Relaxed surfaces of Sr2LaO3 (Immm)

Miller indices refer to the conventional cell with roughly a = 3.6 Å, b = 5.1 Å, c = 11.0 Å. A slab's termination, or an adsorbate's site, needn't be the most stable one. Unless it was free, the lattice is the bulk crystal's, which may come from another functional.

A (105) slab (6 La, 18 O and 12 Sr atoms), relaxed in r2SCAN:
36
Lattice="5.1346 0 0 -2.5673 10.6187 0 0 0 26.2952" pbc="T T F"
Sr 0 2.073 7.622
O 2.567 2.303 8.12
La 2.567 4.558 8.441
O 0 4.444 8.572
Sr 0 6.988 8.992
O 2.567 6.814 9.221
Sr 2.567 9.319 9.597
O 0 9.365 9.965
La 2.567 1.235 10.19
O 0 1.264 10.183
O 2.567 3.765 10.802
Sr 0 3.778 10.961
O 0 6.318 11.569
Sr 2.567 6.271 11.612
La 0 8.766 12.237
O 2.567 8.805 12.169
O 2.567 0.627 12.753
Sr 0 0.673 12.822
Sr 2.567 3.115 13.473
O 0 3.161 13.542
La 0 5.64 14.058
O 2.567 5.602 14.126
O 0 8.089 14.726
Sr 2.567 8.136 14.683
Sr 2.567 0.01 15.334
O 0 0.023 15.493
O 2.567 2.524 16.112
La 0 2.552 16.106
O 0 5.041 16.33
Sr 2.567 5.088 16.698
O 2.567 7.593 17.074
Sr 0 7.418 17.304
O 0 9.962 17.724
La 2.567 9.849 17.854
O 0 1.485 18.175
Sr 2.567 1.714 18.674

A (010) slab (5 La, 15 O and 10 Sr atoms), relaxed in r2SCAN:
30
Lattice="3.6396 0 0 0 10.9482 0 0 0 25.9092" pbc="T T F"
Sr 0 3.651 7.691
Sr 0 7.297 7.691
La 0 0 7.826
O 1.82 1.698 7.918
O 1.82 9.25 7.918
O 1.82 5.474 8.034
O 0 0 10.221
O 0 3.717 10.311
O 0 7.231 10.311
Sr 1.82 1.835 10.406
La 1.82 5.474 10.378
Sr 1.82 9.114 10.406
La 0 0 12.955
O 1.82 1.83 12.955
Sr 0 3.62 12.955
O 1.82 5.474 12.955
Sr 0 7.328 12.955
O 1.82 9.118 12.955
Sr 1.82 1.835 15.503
La 1.82 5.474 15.532
Sr 1.82 9.114 15.503
O 0 3.717 15.598
O 0 7.231 15.598
O 0 0 15.688
O 1.82 5.474 17.875
O 1.82 1.698 17.991
O 1.82 9.25 17.991
La 0 0 18.083
Sr 0 3.651 18.218
Sr 0 7.297 18.218

A (103) slab (5 La, 15 O and 10 Sr atoms), relaxed in r2SCAN:
30
Lattice="5.1346 0 0 -2.5673 7.7312 0 0 0 26.0249" pbc="T T F"
La 0 0.027 7.826
Sr 2.567 2.578 7.767
Sr 0 5.141 7.75
O 2.567 0.004 7.958
O 0 2.408 7.962
O 2.567 5.259 8.074
O 2.567 7.685 10.235
Sr 2.567 0.02 10.45
Sr 0 2.584 10.441
O 2.567 2.629 10.381
O 0 5.152 10.377
La 2.567 5.124 10.458
Sr 0 0.011 13.008
O 2.567 0.027 13.02
O 0 2.591 13.012
La 2.567 2.591 13.012
Sr 0 5.171 13.017
O 2.567 5.155 13.005
O 0 0.029 15.648
La 2.567 0.058 15.567
Sr 0 2.598 15.584
O 2.567 2.552 15.644
Sr 2.567 5.161 15.575
O 0 5.228 15.79
O 0 7.654 17.951
O 0 2.774 18.063
O 2.567 5.177 18.067
La 0 5.154 18.199
Sr 0 0.04 18.275
Sr 2.567 2.604 18.258

A (013) slab (10 La, 30 O and 20 Sr atoms), relaxed in r2SCAN:
60
Lattice="7.2792 0 0 1.8198 9.449 0 0 0 30.5349" pbc="T T F"
La 7.292 3.388 7.537
Sr 5.467 7.326 7.874
Sr 1.815 7.65 7.901
Sr 3.642 1.944 8.606
O 1.533 3.194 9.081
O 5.758 3.195 9.078
O 3.633 6.599 9.424
O 7.269 6.575 9.499
O 5.469 9.191 9.525
O 1.815 9.208 9.745
Sr 1.843 5.209 10.584
Sr 5.424 5.161 10.628
Sr 7.282 2.014 10.71
La 3.677 8.463 10.895
La 7.245 8.45 10.913
O 7.27 4.105 12.232
O 3.648 4.241 12.35
O 1.821 7.334 12.309
O 5.455 7.337 12.318
O 1.711 1.007 12.467
O 5.569 1.014 12.483
La 1.843 3.089 13.646
La 5.434 3.095 13.644
Sr 7.28 6.234 13.786
Sr 3.636 6.264 13.795
Sr 5.461 9.404 13.831
Sr 1.82 9.361 13.891
O 3.619 2.111 15.136
O 7.301 2.136 15.168
O 1.817 5.201 15.268
O 5.462 5.197 15.267
O 3.66 8.287 15.399
O 7.258 8.262 15.367
Sr 5.459 1.038 16.644
Sr 1.818 0.995 16.704
Sr 3.643 4.134 16.74
Sr 7.278 4.165 16.749
La 1.845 7.303 16.891
La 5.436 7.309 16.889
O 5.568 9.391 18.068
O 8.989 9.384 18.052
O 1.824 3.061 18.217
O 5.458 3.064 18.226
O 3.631 6.157 18.185
O 7.288 6.293 18.303
La 3.603 1.935 19.64
La 7.313 1.948 19.622
Sr 7.277 8.384 19.825
Sr 1.855 5.237 19.907
Sr 5.437 5.189 19.951
O 5.464 1.19 20.79
O 1.81 1.207 21.01
O 7.29 3.823 21.035
O 3.646 3.799 21.111
O 1.521 7.203 21.457
O 5.746 7.204 21.454
Sr 3.637 8.454 21.929
Sr 5.464 2.748 22.634
Sr 1.812 3.073 22.661
La 7.267 7.011 22.998

A (112) slab (10 La, 30 O and 20 Sr atoms), relaxed in r2SCAN with the first 22 atoms held:
60
Lattice="6.3141 0 0 2.0774 12.4148 0 0 0 28.6902" pbc="T T F"
O 5.227 5.517 12.118
O 6.265 11.724 12.118
La 2.129 0.721 12.579
La 3.167 6.929 12.579
O 6.383 2.133 13.04
O 7.422 8.34 13.04
Sr 4.241 3.558 13.456
Sr 5.28 9.766 13.456
O 2.123 4.98 13.884
O 3.162 11.187 13.884
Sr 5.281 0.194 14.313
Sr 6.319 6.401 14.313
O 3.139 1.619 14.728
O 4.178 7.827 14.728
La 1.08 3.031 15.189
La 2.118 9.238 15.189
O 5.334 4.442 15.65
O 6.373 10.65 15.65
Sr 3.192 5.868 16.066
Sr 4.231 12.075 16.066
O 6.35 1.082 16.494
O 7.389 7.289 16.494
Sr 3.403 1.256 6.928
Sr 6.385 4.551 7.649
Sr 7.98 10.79 7.706
O 3.67 9.826 8.32
O 6.342 12.383 8.61
Sr 3.09 7.617 8.726
O 4.976 6.117 8.896
O 7.075 9.431 9.588
O 5.876 3.368 9.701
La 5.04 10.771 9.749
La 3.867 4.387 9.879
Sr 5.362 1.117 10.48
Sr 6.239 7.342 10.562
O 2.182 6.069 10.666
O 3.204 12.156 10.778
O 4.188 8.747 11.407
O 3.137 2.677 11.501
Sr 2.003 10.209 11.53
Sr 0.914 4.052 11.574
Sr 4.308 2.603 17.016
Sr 5.364 8.801 16.996
O 2.004 3.892 17.059
O 3.052 10.057 17.089
O 3.412 0.579 17.944
O 4.437 6.781 17.912
La 6.3 5.47 18.085
La 7.339 11.708 18.162
Sr 1.47 2 18.823
Sr 2.54 8.183 18.76
O 5.674 3.369 18.922
O 6.636 9.523 18.979
O 7.25 6.689 19.919
O 6.162 0.489 19.973
O 2.81 3.182 20.435
La 4.79 2.416 20.755
La 6.11 8.469 20.788
Sr 2.034 5.135 21.451
Sr 2.773 11.597 21.716

A (110) slab (10 La, 30 O and 20 Sr atoms), relaxed in r2SCAN:
60
Lattice="6.2937 0 0 0 10.9482 0 0 0 30.4865" pbc="T T F"
Sr 0.513 6.514 7.451
Sr 3.32 8.866 7.748
La 0.186 0.098 7.937
Sr 4.31 3.689 8.648
O 5.437 1.537 9.292
O 5.648 5.636 9.321
O 2.13 7.329 9.336
O 5.166 9.509 9.331
O 1.951 10.833 9.362
O 2.324 3.709 9.836
Sr 4.285 7.202 10.629
La 4.092 0.141 10.724
La 1.258 5.423 10.693
Sr 1.071 1.953 10.794
Sr 0.995 9.057 10.769
O 3.118 9.297 12.224
O 6.216 0.03 12.278
O 6.27 7.264 12.29
O 3.052 1.573 12.437
O 0.158 3.796 12.388
O 3.209 5.73 12.418
La 5.277 5.49 13.643
Sr 5.243 1.88 13.713
Sr 2.203 3.674 13.68
Sr 2.078 7.375 13.786
Sr 5.171 9.148 13.758
La 2.023 10.942 13.801
O 1.013 1.783 15.241
O 4.25 3.738 15.188
O 1.075 5.499 15.232
O 4.197 7.257 15.246
O 4.135 0.025 15.254
O 0.96 9.212 15.298
Sr 3.133 1.901 16.7
Sr 0.039 3.674 16.728
La 3.188 5.467 16.685
La 6.228 0.015 16.843
Sr 6.261 7.354 16.774
Sr 3.008 9.149 16.807
O 2.159 7.047 18.049
O 2.001 0.256 18.069
O 5.052 9.27 18.098
O 5.234 1.79 18.197
O 5.288 5.504 18.209
O 2.093 3.823 18.262
Sr 4.216 3.583 19.717
Sr 4.14 7.428 19.693
La 1.118 5.615 19.763
La 3.952 10.898 19.794
Sr 0.926 1.728 19.857
O 2.886 9.183 20.651
O 3.26 5.359 21.125
O 5.856 0.162 21.165
O 3.081 1.855 21.15
O 0.044 4.035 21.155
O 6.067 7.011 21.195
Sr 0.901 9.163 21.839
La 5.025 5.572 22.549
Sr 1.89 3.392 22.738
Sr 4.698 1.04 23.036

A (112) slab (5 La, 15 O and 10 Sr atoms), relaxed in r2SCAN with the first 11 atoms held:
30
Lattice="6.2937 0 0 -1.0421 6.2275 0 0 0 28.2747" pbc="T T F"
La 5.231 1.98 12.164
O 3.137 5.944 12.625
Sr 2.084 3.596 13.04
O 1.032 1.272 13.469
Sr 5.231 5.176 13.897
O 4.179 2.829 14.313
La 3.126 0.565 14.774
O 1.032 4.528 15.235
Sr -0.021 2.18 15.65
O 4.179 6.084 16.079
Sr 3.126 3.761 16.507
Sr 0.555 5.63 7.204
Sr 4.614 1.822 8.212
O -0.649 3.968 8.471
O 2.03 5.432 9.192
La 1.215 3.261 9.552
O -0.092 1.184 10.187
Sr 4.274 5.007 10.202
O 3.22 2.68 10.932
Sr 2.128 0.311 11.175
O 0.03 4.183 11.683
O 2.144 1.326 16.647
O 5.191 3.24 17.559
La -0.053 5.288 17.673
Sr 4.188 1.048 18.373
O 2.148 4.964 18.486
O 4.969 6 19.5
O 2.916 2.156 20.088
La 3.337 4.262 20.248
Sr 1.145 0.952 21.034

A (011) slab (3 La, 9 O and 6 Sr atoms), relaxed in r2SCAN with the first 6 atoms held:
18
Lattice="3.6396 0 0 1.8198 6.0462 0 0 0 28.794" pbc="T T F"
Sr 1.82 4.935 12.469
O 3.64 3.27 13.249
Sr 1.82 1.606 14.03
O 1.82 5.963 14.822
La 3.64 4.36 15.574
O 1.82 2.758 16.325
Sr 1.82 2.283 7.515
O 3.64 1.142 8.778
Sr 3.64 5.389 9.28
O 1.82 3.74 10.194
La 3.64 2.176 10.901
O 1.82 0.546 11.622
Sr 3.64 1.067 17.086
O 3.64 5.465 17.94
Sr 1.82 3.762 18.795
O 3.64 2.037 19.341
La 1.82 0.513 20.218
O 1.82 5.311 20.629

A (114) slab (6 La, 18 O and 12 Sr atoms), relaxed in r2SCAN with the first 14 atoms held:
36
Lattice="6.2937 0 0 1.0627 8.0767 0 0 0 27.3495" pbc="T T F"
O 2.094 3.818 11.48
Sr 3.147 6.174 11.845
O 3.137 0.435 12.19
Sr 4.189 2.773 12.536
O 5.241 5.129 12.901
La 6.294 7.42 13.197
O 6.283 1.635 13.492
Sr 1.042 3.991 13.857
O 2.094 6.329 14.203
Sr 2.084 0.589 14.548
O 3.137 2.946 14.914
La 4.189 5.237 15.209
O 5.241 7.529 15.504
Sr 5.231 1.808 15.87
Sr 0.778 2.622 7.214
Sr 2.554 6.607 7.628
O 1.543 4.598 8.33
O 2.302 1.668 9.082
La 3.496 3.698 9.136
Sr 4.238 0.203 9.603
O 4.145 6.012 9.576
Sr 6.46 5.023 10.32
O 5.343 2.663 10.36
La 1.058 1.522 11.033
O 0.971 7.362 11.071
O 6.254 4.224 16.236
Sr 1.022 6.523 16.646
O 1.069 0.822 16.764
O 3.204 5.249 17.334
La 2.006 2.986 17.476
Sr 3.935 7.676 17.97
O 4.045 1.827 18.08
O 6.095 6.934 18.678
Sr 5.205 4.572 18.795
O 0.433 2.808 19.098
La 5.635 0.898 19.562

A (001) slab (3 La, 9 O and 6 Sr atoms), relaxed in r2SCAN:
18
Lattice="3.6396 0 0 0 5.1346 0 0 0 30.2645" pbc="T T F"
Sr 0 0 7.591
O 0 2.567 8.214
O 1.82 0 9.596
La 1.82 2.567 9.604
O 0 2.567 11.44
Sr 0 0 11.479
O 1.82 0 13.316
Sr 1.82 2.567 13.31
La 0 0 15.132
O 0 2.567 15.132
O 1.82 0 16.948
Sr 1.82 2.567 16.955
Sr 0 0 18.786
O 0 2.567 18.824
O 1.82 0 20.669
La 1.82 2.567 20.661
O 0 2.567 22.051
Sr 0 0 22.673
